Relaxed structures from a DFT study of an adlayer of atomic F on Mo/N-terminated β-Mo2N(001)

They can include metastable forms and reference structures, such as a clean host or a free molecule. Learned potentials proposed many of the starting structures, and made any amorphous part.

A slab (FMo72N36), relaxed in rev-vdW-DF2 with the first 72 atoms held:
109
Lattice="12.0037 0 0 -3.0009 9.0027 0 0 0 27.5" pbc="T T F"
Mo 1.511 1.5 6
Mo 7.512 1.5 6
Mo -1.49 4.501 6
Mo 4.511 4.501 6
Mo 1.51 7.502 6
Mo 7.512 7.502 6
N 0.01 0 6.094
N 6.012 0 6.094
N 3.011 3.001 6.094
N 9.013 3.001 6.094
N 0.01 6.002 6.094
N 6.012 6.002 6.094
Mo 4.511 1.5 6.189
Mo 10.513 1.5 6.189
Mo 1.511 4.501 6.189
Mo 7.512 4.501 6.189
Mo -1.49 7.502 6.189
Mo 4.511 7.502 6.189
Mo 3.011 0 7.997
Mo 9.013 0 7.997
Mo 0.01 3.001 7.997
Mo 6.012 3.001 7.997
Mo 3.011 6.002 7.997
Mo 9.013 6.002 7.997
N 1.511 1.5 8.091
N 7.512 1.5 8.091
N -1.49 4.501 8.091
N 4.511 4.501 8.091
N 1.51 7.502 8.091
N 7.512 7.502 8.091
Mo 0.01 0 8.185
Mo 6.012 0 8.185
Mo 3.011 3.001 8.185
Mo 9.013 3.001 8.185
Mo 0.01 6.002 8.185
Mo 6.012 6.002 8.185
Mo 4.511 1.5 9.993
Mo 10.513 1.5 9.993
Mo 1.511 4.501 9.993
Mo 7.512 4.501 9.993
Mo -1.49 7.502 9.993
Mo 4.511 7.502 9.993
N 3.011 0 10.088
N 9.013 0 10.088
N 0.01 3.001 10.088
N 6.012 3.001 10.088
N 3.011 6.002 10.088
N 9.013 6.002 10.088
Mo 1.511 1.5 10.182
Mo 7.512 1.5 10.182
Mo -1.49 4.501 10.182
Mo 4.511 4.501 10.182
Mo 1.51 7.502 10.182
Mo 7.512 7.502 10.182
Mo 0.01 0 11.99
Mo 6.012 0 11.99
Mo 3.011 3.001 11.99
Mo 9.013 3.001 11.99
Mo 0.01 6.002 11.99
Mo 6.012 6.002 11.99
N 4.511 1.5 12.084
N 10.513 1.5 12.084
N 1.511 4.501 12.084
N 7.512 4.501 12.084
N -1.49 7.502 12.084
N 4.511 7.502 12.084
Mo 3.011 0 12.178
Mo 9.013 0 12.178
Mo 0.01 3.001 12.178
Mo 6.012 3.001 12.178
Mo 3.011 6.002 12.178
Mo 9.013 6.002 12.178
N 3.011 3.001 14.031
N 6.009 0.002 14.065
Mo 1.521 1.512 14.131
N 9.013 3.001 14.064
Mo 4.501 4.492 14.129
N 0.013 6 14.065
N 6.015 6.005 14.055
N -2.994 9.001 14.056
Mo 7.506 1.502 14.165
Mo -1.485 4.501 14.165
Mo 1.51 7.503 14.168
Mo 7.512 7.503 14.161
Mo 4.497 1.518 14.28
Mo 10.522 1.51 14.26
Mo 1.525 4.484 14.28
Mo 7.503 4.492 14.26
Mo -1.482 7.508 14.264
Mo 4.503 7.497 14.265
Mo 9.009 0.009 15.972
Mo -0.012 2.979 15.967
Mo 6.034 3.024 15.967
Mo 3.027 6.025 15.964
Mo 9.018 5.994 15.972
Mo -0.005 8.979 15.964
Mo 6.017 -0.001 16.059
Mo 9.013 3.001 16.059
Mo 0.005 6.002 16.059
Mo 6.03 6.024 16.051
Mo 8.996 8.981 16.051
Mo 3.01 2.999 16.16
N 1.496 1.483 16.255
N 7.511 1.504 16.334
N -1.489 4.498 16.335
N 4.525 4.519 16.252
N 1.511 7.502 16.34
N 7.513 7.503 16.331
F 3.012 3 18.082

A slab (FMo72N36), relaxed in rev-vdW-DF2 with the first 72 atoms held:
109
Lattice="12.0037 0 0 -3.0009 9.0027 0 0 0 27.5" pbc="T T F"
Mo 1.511 1.5 6
Mo 7.512 1.5 6
Mo -1.49 4.501 6
Mo 4.511 4.501 6
Mo 1.51 7.502 6
Mo 7.512 7.502 6
N 0.01 0 6.094
N 6.012 0 6.094
N 3.011 3.001 6.094
N 9.013 3.001 6.094
N 0.01 6.002 6.094
N 6.012 6.002 6.094
Mo 4.511 1.5 6.189
Mo 10.513 1.5 6.189
Mo 1.511 4.501 6.189
Mo 7.512 4.501 6.189
Mo -1.49 7.502 6.189
Mo 4.511 7.502 6.189
Mo 3.011 0 7.997
Mo 9.013 0 7.997
Mo 0.01 3.001 7.997
Mo 6.012 3.001 7.997
Mo 3.011 6.002 7.997
Mo 9.013 6.002 7.997
N 1.511 1.5 8.091
N 7.512 1.5 8.091
N -1.49 4.501 8.091
N 4.511 4.501 8.091
N 1.51 7.502 8.091
N 7.512 7.502 8.091
Mo 0.01 0 8.185
Mo 6.012 0 8.185
Mo 3.011 3.001 8.185
Mo 9.013 3.001 8.185
Mo 0.01 6.002 8.185
Mo 6.012 6.002 8.185
Mo 4.511 1.5 9.993
Mo 10.513 1.5 9.993
Mo 1.511 4.501 9.993
Mo 7.512 4.501 9.993
Mo -1.49 7.502 9.993
Mo 4.511 7.502 9.993
N 3.011 0 10.088
N 9.013 0 10.088
N 0.01 3.001 10.088
N 6.012 3.001 10.088
N 3.011 6.002 10.088
N 9.013 6.002 10.088
Mo 1.511 1.5 10.182
Mo 7.512 1.5 10.182
Mo -1.49 4.501 10.182
Mo 4.511 4.501 10.182
Mo 1.51 7.502 10.182
Mo 7.512 7.502 10.182
Mo 0.01 0 11.99
Mo 6.012 0 11.99
Mo 3.011 3.001 11.99
Mo 9.013 3.001 11.99
Mo 0.01 6.002 11.99
Mo 6.012 6.002 11.99
N 4.511 1.5 12.084
N 10.513 1.5 12.084
N 1.511 4.501 12.084
N 7.512 4.501 12.084
N -1.49 7.502 12.084
N 4.511 7.502 12.084
Mo 3.011 0 12.179
Mo 9.013 0 12.179
Mo 0.01 3.001 12.179
Mo 6.012 3.001 12.179
Mo 3.011 6.002 12.179
Mo 9.013 6.002 12.179
N 0.006 0.002 14.056
N 6.012 0 14.063
Mo 1.502 1.509 14.144
N 3.01 3.007 14.055
N 9.014 2.994 14.055
Mo -1.482 4.492 14.144
N 0.014 5.999 14.056
N 6.011 6.002 14.063
Mo 7.509 1.5 14.16
Mo 4.514 4.501 14.16
Mo 1.515 7.498 14.157
Mo 7.508 7.506 14.157
Mo 4.512 1.497 14.262
Mo 10.523 1.511 14.278
Mo 1.501 4.49 14.277
Mo 7.512 4.504 14.263
Mo -1.491 7.502 14.265
Mo 4.511 7.502 14.267
Mo 9.01 0.004 15.975
Mo 3.042 2.98 16.049
Mo 6.012 3.001 15.978
Mo 8.981 3.022 16.049
Mo 3.013 5.997 15.975
Mo 9.001 6.01 15.976
Mo 0.022 8.994 15.975
Mo 6.01 0.003 16.061
Mo 0.011 3.002 16.076
Mo -0.01 6.03 16.051
Mo 6.014 5.998 16.061
Mo -2.971 8.974 16.051
N 1.542 1.47 16.282
N 7.509 1.504 16.333
N 4.514 4.497 16.333
N 10.482 4.531 16.282
N 1.519 7.491 16.332
N 7.503 7.513 16.332
F 0.016 3.007 18.011

A slab (FMo72N36), relaxed in rev-vdW-DF2 with the first 72 atoms held:
109
Lattice="12.0037 0 0 -3.0009 9.0027 0 0 0 27.5" pbc="T T F"
Mo 1.511 1.5 6
Mo 7.512 1.5 6
Mo -1.49 4.501 6
Mo 4.511 4.501 6
Mo 1.51 7.502 6
Mo 7.512 7.502 6
N 0.01 0 6.094
N 6.012 0 6.094
N 3.011 3.001 6.094
N 9.013 3.001 6.094
N 0.01 6.002 6.094
N 6.012 6.002 6.094
Mo 4.511 1.5 6.189
Mo 10.513 1.5 6.189
Mo 1.511 4.501 6.189
Mo 7.512 4.501 6.189
Mo -1.49 7.502 6.189
Mo 4.511 7.502 6.189
Mo 3.011 0 7.997
Mo 9.013 0 7.997
Mo 0.01 3.001 7.997
Mo 6.012 3.001 7.997
Mo 3.011 6.002 7.997
Mo 9.013 6.002 7.997
N 1.511 1.5 8.091
N 7.512 1.5 8.091
N -1.49 4.501 8.091
N 4.511 4.501 8.091
N 1.51 7.502 8.091
N 7.512 7.502 8.091
Mo 0.01 0 8.185
Mo 6.012 0 8.185
Mo 3.011 3.001 8.185
Mo 9.013 3.001 8.185
Mo 0.01 6.002 8.185
Mo 6.012 6.002 8.185
Mo 4.511 1.5 9.993
Mo 10.513 1.5 9.993
Mo 1.511 4.501 9.993
Mo 7.512 4.501 9.993
Mo -1.49 7.502 9.993
Mo 4.511 7.502 9.993
N 3.011 0 10.088
N 9.013 0 10.088
N 0.01 3.001 10.088
N 6.012 3.001 10.088
N 3.011 6.002 10.088
N 9.013 6.002 10.088
Mo 1.511 1.5 10.182
Mo 7.512 1.5 10.182
Mo -1.49 4.501 10.182
Mo 4.511 4.501 10.182
Mo 1.51 7.502 10.182
Mo 7.512 7.502 10.182
Mo 0.01 0 11.99
Mo 6.012 0 11.99
Mo 3.011 3.001 11.99
Mo 9.013 3.001 11.99
Mo 0.01 6.002 11.99
Mo 6.012 6.002 11.99
N 4.511 1.5 12.084
N 10.513 1.5 12.084
N 1.511 4.501 12.084
N 7.512 4.501 12.084
N -1.49 7.502 12.084
N 4.511 7.502 12.084
Mo 3.011 0 12.178
Mo 9.013 0 12.178
Mo 0.01 3.001 12.178
Mo 6.012 3.001 12.178
Mo 3.011 6.002 12.178
Mo 9.013 6.002 12.178
N 0.01 6.002 14.031
N 6.015 0.002 14.056
N 3.008 3.003 14.065
N 9.009 2.999 14.055
Mo -1.48 4.511 14.129
N 6.012 6.002 14.064
Mo 1.5 7.492 14.13
N -2.988 9 14.065
Mo 1.511 1.5 14.168
Mo 7.512 1.5 14.161
Mo 4.505 4.503 14.165
Mo 7.519 7.501 14.165
Mo 4.503 1.494 14.264
Mo 10.521 1.506 14.264
Mo 1.496 4.519 14.28
Mo 7.521 4.511 14.26
Mo -1.476 7.485 14.28
Mo 4.502 7.492 14.26
Mo 3.026 0.024 15.965
Mo -0.005 2.978 15.964
Mo 6.007 3.01 15.972
Mo 3.033 6.024 15.967
Mo 8.991 5.979 15.967
Mo 6.016 8.994 15.972
Mo 0.004 0.001 16.058
Mo 6.029 0.022 16.051
Mo 3.017 3.001 16.059
Mo 8.996 2.979 16.051
Mo 6.012 6.002 16.059
Mo 0.011 6.003 16.161
N 1.511 1.501 16.341
N 7.512 1.5 16.332
N 4.51 4.505 16.335
N 10.5 4.484 16.252
N 1.525 7.52 16.254
N 7.514 7.499 16.335
F 0.009 6.003 18.082

A slab (FMo72N36), relaxed in rev-vdW-DF2 with the first 72 atoms held:
109
Lattice="12.0037 0 0 -3.0009 9.0027 0 0 0 27.5" pbc="T T F"
Mo 1.511 1.5 6
Mo 7.512 1.5 6
Mo -1.49 4.501 6
Mo 4.511 4.501 6
Mo 1.51 7.502 6
Mo 7.512 7.502 6
N 0.01 0 6.094
N 6.012 0 6.094
N 3.011 3.001 6.094
N 9.013 3.001 6.094
N 0.01 6.002 6.094
N 6.012 6.002 6.094
Mo 4.511 1.5 6.189
Mo 10.513 1.5 6.189
Mo 1.511 4.501 6.189
Mo 7.512 4.501 6.189
Mo -1.49 7.502 6.189
Mo 4.511 7.502 6.189
Mo 3.011 0 7.997
Mo 9.013 0 7.997
Mo 0.01 3.001 7.997
Mo 6.012 3.001 7.997
Mo 3.011 6.002 7.997
Mo 9.013 6.002 7.997
N 1.511 1.5 8.091
N 7.512 1.5 8.091
N -1.49 4.501 8.091
N 4.511 4.501 8.091
N 1.51 7.502 8.091
N 7.512 7.502 8.091
Mo 0.01 0 8.185
Mo 6.012 0 8.185
Mo 3.011 3.001 8.185
Mo 9.013 3.001 8.185
Mo 0.01 6.002 8.185
Mo 6.012 6.002 8.185
Mo 4.511 1.5 9.993
Mo 10.513 1.5 9.993
Mo 1.511 4.501 9.993
Mo 7.512 4.501 9.993
Mo -1.49 7.502 9.993
Mo 4.511 7.502 9.993
N 3.011 0 10.088
N 9.013 0 10.088
N 0.01 3.001 10.088
N 6.012 3.001 10.088
N 3.011 6.002 10.088
N 9.013 6.002 10.088
Mo 1.511 1.5 10.182
Mo 7.512 1.5 10.182
Mo -1.49 4.501 10.182
Mo 4.511 4.501 10.182
Mo 1.51 7.502 10.182
Mo 7.512 7.502 10.182
Mo 0.01 0 11.99
Mo 6.012 0 11.99
Mo 3.011 3.001 11.99
Mo 9.013 3.001 11.99
Mo 0.01 6.002 11.99
Mo 6.012 6.002 11.99
N 4.511 1.5 12.084
N 10.513 1.5 12.084
N 1.511 4.501 12.084
N 7.512 4.501 12.084
N -1.49 7.502 12.084
N 4.511 7.502 12.084
Mo 3.011 0 12.178
Mo 9.013 0 12.178
Mo 0.01 3.001 12.178
Mo 6.012 3.001 12.178
Mo 3.011 6.002 12.178
Mo 9.013 6.002 12.178
N 6.011 0 14.064
N 3.011 3.002 14.063
N 9.008 3.004 14.056
Mo -1.499 4.51 14.143
N 0.009 6.008 14.055
N 6.013 5.996 14.055
Mo 7.521 7.494 14.145
N -2.987 9.001 14.056
Mo 1.515 1.497 14.157
Mo 7.508 1.505 14.158
Mo 4.508 4.502 14.16
Mo 1.513 7.502 14.16
Mo 4.511 1.5 14.267
Mo 10.513 1.5 14.265
Mo 1.511 4.498 14.262
Mo 7.522 4.512 14.278
Mo -1.5 7.491 14.277
Mo 4.511 7.505 14.262
Mo 9 0.009 15.975
Mo 0.02 2.993 15.975
Mo 6.008 3.005 15.975
Mo 0.042 5.981 16.049
Mo 3.011 6.002 15.979
Mo 5.981 6.024 16.049
Mo 0.011 9 15.975
Mo 11.993 0.028 16.051
Mo 3.009 3.004 16.061
Mo 9.033 2.97 16.051
Mo 9.013 6.002 16.076
Mo 3.012 8.999 16.061
N 1.519 1.49 16.332
N 7.502 1.511 16.332
N -1.46 4.471 16.281
N 4.509 4.505 16.333
N 1.513 7.498 16.334
N 7.481 7.533 16.283
F 9.011 6.002 18.011

A slab (F4Mo72N36), relaxed in rev-vdW-DF2 with the first 72 atoms held:
112
Lattice="12.0037 0 0 -3.0009 9.0027 0 0 0 27.5" pbc="T T F"
Mo 1.511 1.5 6
Mo 7.512 1.5 6
Mo -1.49 4.501 6
Mo 4.511 4.501 6
Mo 1.51 7.502 6
Mo 7.512 7.502 6
N 0.01 0 6.094
N 6.012 0 6.094
N 3.011 3.001 6.094
N 9.013 3.001 6.094
N 0.01 6.002 6.094
N 6.012 6.002 6.094
Mo 4.511 1.5 6.189
Mo 10.513 1.5 6.189
Mo 1.511 4.501 6.189
Mo 7.512 4.501 6.189
Mo -1.49 7.502 6.189
Mo 4.511 7.502 6.189
Mo 3.011 0 7.997
Mo 9.013 0 7.997
Mo 0.01 3.001 7.997
Mo 6.012 3.001 7.997
Mo 3.011 6.002 7.997
Mo 9.013 6.002 7.997
N 1.511 1.5 8.091
N 7.512 1.5 8.091
N -1.49 4.501 8.091
N 4.511 4.501 8.091
N 1.51 7.502 8.091
N 7.512 7.502 8.091
Mo 0.01 0 8.185
Mo 6.012 0 8.185
Mo 3.011 3.001 8.185
Mo 9.013 3.001 8.185
Mo 0.01 6.002 8.185
Mo 6.012 6.002 8.185
Mo 4.511 1.5 9.993
Mo 10.513 1.5 9.993
Mo 1.511 4.501 9.993
Mo 7.512 4.501 9.993
Mo -1.49 7.502 9.993
Mo 4.511 7.502 9.993
N 3.011 0 10.088
N 9.013 0 10.088
N 0.01 3.001 10.088
N 6.012 3.001 10.088
N 3.011 6.002 10.088
N 9.013 6.002 10.088
Mo 1.511 1.5 10.182
Mo 7.512 1.5 10.182
Mo -1.49 4.501 10.182
Mo 4.511 4.501 10.182
Mo 1.51 7.502 10.182
Mo 7.512 7.502 10.182
Mo 0.01 0 11.99
Mo 6.012 0 11.99
Mo 3.011 3.001 11.99
Mo 9.013 3.001 11.99
Mo 0.01 6.002 11.99
Mo 6.012 6.002 11.99
N 4.511 1.5 12.084
N 10.513 1.5 12.084
N 1.511 4.501 12.084
N 7.512 4.501 12.084
N -1.49 7.502 12.084
N 4.511 7.502 12.084
Mo 3.011 0 12.179
Mo 9.013 0 12.179
Mo 0.01 3.001 12.179
Mo 6.012 3.001 12.179
Mo 3.011 6.002 12.179
Mo 9.013 6.002 12.179
N 0.005 0.001 14.035
N 6.007 0.001 14.035
N 3.016 3 14.035
N 9.017 3 14.035
Mo 1.511 1.5 14.053
Mo 7.512 1.5 14.052
N 0.01 6.002 14.058
N 6.011 6.002 14.057
Mo 4.499 4.487 14.156
Mo 10.501 4.486 14.156
Mo 1.521 7.518 14.156
Mo 7.522 7.519 14.155
Mo 4.511 1.5 14.28
Mo 10.513 1.5 14.28
Mo 1.523 4.481 14.267
Mo 7.524 4.48 14.268
Mo -1.501 7.525 14.268
Mo 4.5 7.524 14.268
Mo 0.037 3.011 15.925
Mo 6.039 3.011 15.925
Mo 3.011 6.002 15.938
Mo 9.012 6.002 15.937
Mo -0.018 8.993 15.926
Mo 5.984 8.993 15.926
Mo 0.01 6.001 16.038
Mo 6.013 6.001 16.037
N 1.51 1.501 16.137
N 7.512 1.501 16.136
Mo 3.056 3.027 16.157
Mo 9.06 3.027 16.156
Mo 2.965 8.975 16.156
Mo 8.967 8.976 16.156
N -1.462 4.527 16.304
N 4.539 4.526 16.303
N 1.481 7.477 16.303
N 7.484 7.477 16.303
F 0.002 0.068 18.057
F 6.004 0.068 18.057
F 3.019 2.932 18.057
F 9.023 2.929 18.057

A slab (F4Mo72N36), relaxed in rev-vdW-DF2 with the first 72 atoms held:
112
Lattice="12.0037 0 0 -3.0009 9.0027 0 0 0 27.5" pbc="T T F"
Mo 1.511 1.5 6
Mo 7.512 1.5 6
Mo -1.49 4.501 6
Mo 4.511 4.501 6
Mo 1.51 7.502 6
Mo 7.512 7.502 6
N 0.01 0 6.094
N 6.012 0 6.094
N 3.011 3.001 6.094
N 9.013 3.001 6.094
N 0.01 6.002 6.094
N 6.012 6.002 6.094
Mo 4.511 1.5 6.189
Mo 10.513 1.5 6.189
Mo 1.511 4.501 6.189
Mo 7.512 4.501 6.189
Mo -1.49 7.502 6.189
Mo 4.511 7.502 6.189
Mo 3.011 0 7.997
Mo 9.013 0 7.997
Mo 0.01 3.001 7.997
Mo 6.012 3.001 7.997
Mo 3.011 6.002 7.997
Mo 9.013 6.002 7.997
N 1.511 1.5 8.091
N 7.512 1.5 8.091
N -1.49 4.501 8.091
N 4.511 4.501 8.091
N 1.51 7.502 8.091
N 7.512 7.502 8.091
Mo 0.01 0 8.185
Mo 6.012 0 8.185
Mo 3.011 3.001 8.185
Mo 9.013 3.001 8.185
Mo 0.01 6.002 8.185
Mo 6.012 6.002 8.185
Mo 4.511 1.5 9.993
Mo 10.513 1.5 9.993
Mo 1.511 4.501 9.993
Mo 7.512 4.501 9.993
Mo -1.49 7.502 9.993
Mo 4.511 7.502 9.993
N 3.011 0 10.088
N 9.013 0 10.088
N 0.01 3.001 10.088
N 6.012 3.001 10.088
N 3.011 6.002 10.088
N 9.013 6.002 10.088
Mo 1.511 1.5 10.182
Mo 7.512 1.5 10.182
Mo -1.49 4.501 10.182
Mo 4.511 4.501 10.182
Mo 1.51 7.502 10.182
Mo 7.512 7.502 10.182
Mo 0.01 0 11.99
Mo 6.012 0 11.99
Mo 3.011 3.001 11.99
Mo 9.013 3.001 11.99
Mo 0.01 6.002 11.99
Mo 6.012 6.002 11.99
N 4.511 1.5 12.084
N 10.513 1.5 12.084
N 1.511 4.501 12.084
N 7.512 4.501 12.084
N -1.49 7.502 12.084
N 4.511 7.502 12.084
Mo 3.011 0 12.178
Mo 9.013 0 12.178
Mo 0.01 3.001 12.178
Mo 6.012 3.001 12.178
Mo 3.011 6.002 12.178
Mo 9.013 6.002 12.178
N 0.011 0.004 14.054
N 6.013 0.004 14.053
Mo 1.499 1.492 14.06
Mo 7.501 1.492 14.061
N 3.007 3.011 14.063
N 9.01 3.012 14.063
N 0.008 6.003 14.072
N 6.009 6.002 14.072
Mo 4.519 1.461 14.241
Mo 10.521 1.461 14.241
Mo 4.435 4.524 14.203
Mo 10.437 4.524 14.203
Mo -1.482 7.476 14.243
Mo 1.504 7.519 14.17
Mo 4.52 7.476 14.243
Mo 7.506 7.519 14.171
Mo 1.502 4.466 14.259
Mo 7.504 4.467 14.26
Mo 0.044 3.01 15.939
Mo 6.045 3.01 15.939
Mo 3.061 0.123 15.97
Mo 9.063 0.123 15.97
Mo 3.053 6.056 16.04
Mo 9.056 6.056 16.04
Mo 3.109 2.894 16.094
Mo 9.111 2.893 16.094
Mo 0.034 5.887 16.052
Mo 6.036 5.887 16.053
Mo 3.013 8.769 16.09
Mo 9.014 8.769 16.091
N 1.411 1.478 16.155
N 7.413 1.478 16.155
N 1.379 7.446 16.302
N 7.381 7.446 16.302
N 4.49 4.472 16.373
N 10.492 4.472 16.374
F 3.56 1.566 17.667
F 9.563 1.565 17.667
F -2.396 7.556 17.69
F 3.605 7.556 17.691

A slab (F4Mo72N36), relaxed in rev-vdW-DF2 with the first 72 atoms held:
112
Lattice="12.0037 0 0 -3.0009 9.0027 0 0 0 27.5" pbc="T T F"
Mo 1.511 1.5 6
Mo 7.512 1.5 6
Mo -1.49 4.501 6
Mo 4.511 4.501 6
Mo 1.51 7.502 6
Mo 7.512 7.502 6
N 0.01 0 6.094
N 6.012 0 6.094
N 3.011 3.001 6.094
N 9.013 3.001 6.094
N 0.01 6.002 6.094
N 6.012 6.002 6.094
Mo 4.511 1.5 6.189
Mo 10.513 1.5 6.189
Mo 1.511 4.501 6.189
Mo 7.512 4.501 6.189
Mo -1.49 7.502 6.189
Mo 4.511 7.502 6.189
Mo 3.011 0 7.997
Mo 9.013 0 7.997
Mo 0.01 3.001 7.997
Mo 6.012 3.001 7.997
Mo 3.011 6.002 7.997
Mo 9.013 6.002 7.997
N 1.511 1.5 8.091
N 7.512 1.5 8.091
N -1.49 4.501 8.091
N 4.511 4.501 8.091
N 1.51 7.502 8.091
N 7.512 7.502 8.091
Mo 0.01 0 8.185
Mo 6.012 0 8.185
Mo 3.011 3.001 8.185
Mo 9.013 3.001 8.185
Mo 0.01 6.002 8.185
Mo 6.012 6.002 8.185
Mo 4.511 1.5 9.993
Mo 10.513 1.5 9.993
Mo 1.511 4.501 9.993
Mo 7.512 4.501 9.993
Mo -1.49 7.502 9.993
Mo 4.511 7.502 9.993
N 3.011 0 10.088
N 9.013 0 10.088
N 0.01 3.001 10.088
N 6.012 3.001 10.088
N 3.011 6.002 10.088
N 9.013 6.002 10.088
Mo 1.511 1.5 10.182
Mo 7.512 1.5 10.182
Mo -1.49 4.501 10.182
Mo 4.511 4.501 10.182
Mo 1.51 7.502 10.182
Mo 7.512 7.502 10.182
Mo 0.01 0 11.99
Mo 6.012 0 11.99
Mo 3.011 3.001 11.99
Mo 9.013 3.001 11.99
Mo 0.01 6.002 11.99
Mo 6.012 6.002 11.99
N 4.511 1.5 12.084
N 10.513 1.5 12.084
N 1.511 4.501 12.084
N 7.512 4.501 12.084
N -1.49 7.502 12.084
N 4.511 7.502 12.084
Mo 3.011 0 12.178
Mo 9.013 0 12.178
Mo 0.01 3.001 12.178
Mo 6.012 3.001 12.178
Mo 3.011 6.002 12.178
Mo 9.013 6.002 12.178
N 6.009 0.008 14.05
N 9.017 2.991 14.042
N 0.008 6.001 14.019
N -2.988 9.002 14.035
Mo 1.484 1.506 14.138
N 3.006 3.012 14.063
Mo -1.492 4.507 14.082
N 6.009 5.994 14.054
Mo 1.484 7.497 14.058
Mo 7.531 7.514 14.141
Mo 7.511 1.505 14.167
Mo 4.487 4.514 14.174
Mo 4.527 7.491 14.246
Mo 4.517 1.488 14.256
Mo 10.516 1.492 14.295
Mo 1.483 4.508 14.274
Mo 7.541 4.479 14.268
Mo -1.488 7.505 14.283
Mo 3.038 0.076 15.931
Mo 0.028 3.026 15.94
Mo 9.002 5.981 15.935
Mo 6.02 8.969 15.931
Mo 3.045 3.011 16.05
Mo 6 2.974 15.967
Mo 6.039 5.919 16.037
Mo 3.07 6.111 15.977
Mo -0.015 5.993 16.135
N 1.44 7.525 16.132
Mo 3.076 8.904 16.078
Mo 8.983 2.942 16.17
N 10.482 4.473 16.18
Mo -2.977 8.978 16.164
N 1.506 1.532 16.269
N 7.485 1.456 16.302
N 4.51 4.497 16.349
N 7.492 7.468 16.271
F 3.529 7.598 17.669
F -0.043 6.041 18.035
F 9.089 2.949 18.072
F -2.949 8.958 18.068

A slab (F6Mo72N36), relaxed in rev-vdW-DF2 with the first 72 atoms held:
114
Lattice="12.0037 0 0 -3.0009 9.0027 0 0 0 27.5" pbc="T T F"
Mo 1.511 1.5 6
Mo 7.512 1.5 6
Mo -1.49 4.501 6
Mo 4.511 4.501 6
Mo 1.51 7.502 6
Mo 7.512 7.502 6
N 0.01 0 6.094
N 6.012 0 6.094
N 3.011 3.001 6.094
N 9.013 3.001 6.094
N 0.01 6.002 6.094
N 6.012 6.002 6.094
Mo 4.511 1.5 6.189
Mo 10.513 1.5 6.189
Mo 1.511 4.501 6.189
Mo 7.512 4.501 6.189
Mo -1.49 7.502 6.189
Mo 4.511 7.502 6.189
Mo 3.011 0 7.997
Mo 9.013 0 7.997
Mo 0.01 3.001 7.997
Mo 6.012 3.001 7.997
Mo 3.011 6.002 7.997
Mo 9.013 6.002 7.997
N 1.511 1.5 8.091
N 7.512 1.5 8.091
N -1.49 4.501 8.091
N 4.511 4.501 8.091
N 1.51 7.502 8.091
N 7.512 7.502 8.091
Mo 0.01 0 8.185
Mo 6.012 0 8.185
Mo 3.011 3.001 8.185
Mo 9.013 3.001 8.185
Mo 0.01 6.002 8.185
Mo 6.012 6.002 8.185
Mo 4.511 1.5 9.993
Mo 10.513 1.5 9.993
Mo 1.511 4.501 9.993
Mo 7.512 4.501 9.993
Mo -1.49 7.502 9.993
Mo 4.511 7.502 9.993
N 3.011 0 10.088
N 9.013 0 10.088
N 0.01 3.001 10.088
N 6.012 3.001 10.088
N 3.011 6.002 10.088
N 9.013 6.002 10.088
Mo 1.511 1.5 10.182
Mo 7.512 1.5 10.182
Mo -1.49 4.501 10.182
Mo 4.511 4.501 10.182
Mo 1.51 7.502 10.182
Mo 7.512 7.502 10.182
Mo 0.01 0 11.99
Mo 6.012 0 11.99
Mo 3.011 3.001 11.99
Mo 9.013 3.001 11.99
Mo 0.01 6.002 11.99
Mo 6.012 6.002 11.99
N 4.511 1.5 12.084
N 10.513 1.5 12.084
N 1.511 4.501 12.084
N 7.512 4.501 12.084
N -1.49 7.502 12.084
N 4.511 7.502 12.084
Mo 3.011 0 12.178
Mo 9.013 0 12.178
Mo 0.01 3.001 12.178
Mo 6.012 3.001 12.178
Mo 3.011 6.002 12.178
Mo 9.013 6.002 12.178
N 0.008 0 14.056
N 6.01 -0.001 14.057
Mo 1.546 1.496 14.149
N 3.009 3.001 14.056
N 9.011 3 14.056
Mo -1.455 4.497 14.15
Mo 4.547 4.497 14.149
N 0.008 6.001 14.056
N 6.01 6.002 14.056
Mo 7.548 7.498 14.149
Mo 7.548 1.496 14.15
Mo 4.508 1.551 14.238
Mo 10.51 1.55 14.238
Mo 1.507 4.551 14.238
Mo 7.509 4.552 14.238
Mo 1.546 7.497 14.15
Mo -1.494 7.553 14.238
Mo 4.508 7.552 14.238
Mo -0.043 2.928 15.982
Mo 5.959 2.928 15.982
Mo 2.958 5.929 15.982
Mo 8.96 5.928 15.982
Mo -0.043 8.93 15.982
Mo 5.959 8.93 15.983
Mo -0.035 0.21 16.085
Mo 5.967 0.21 16.085
Mo 2.966 3.211 16.085
Mo 8.968 3.211 16.085
Mo -0.034 6.212 16.085
Mo 5.967 6.212 16.085
N 1.623 1.559 16.263
N 7.625 1.559 16.264
N -1.377 4.56 16.263
N 4.624 4.56 16.263
N 1.623 7.561 16.264
N 7.625 7.561 16.263
F 5.392 1.465 17.655
F 11.394 1.462 17.656
F 2.391 4.463 17.656
F 8.393 4.466 17.655
F -0.61 7.466 17.655
F 5.392 7.465 17.656
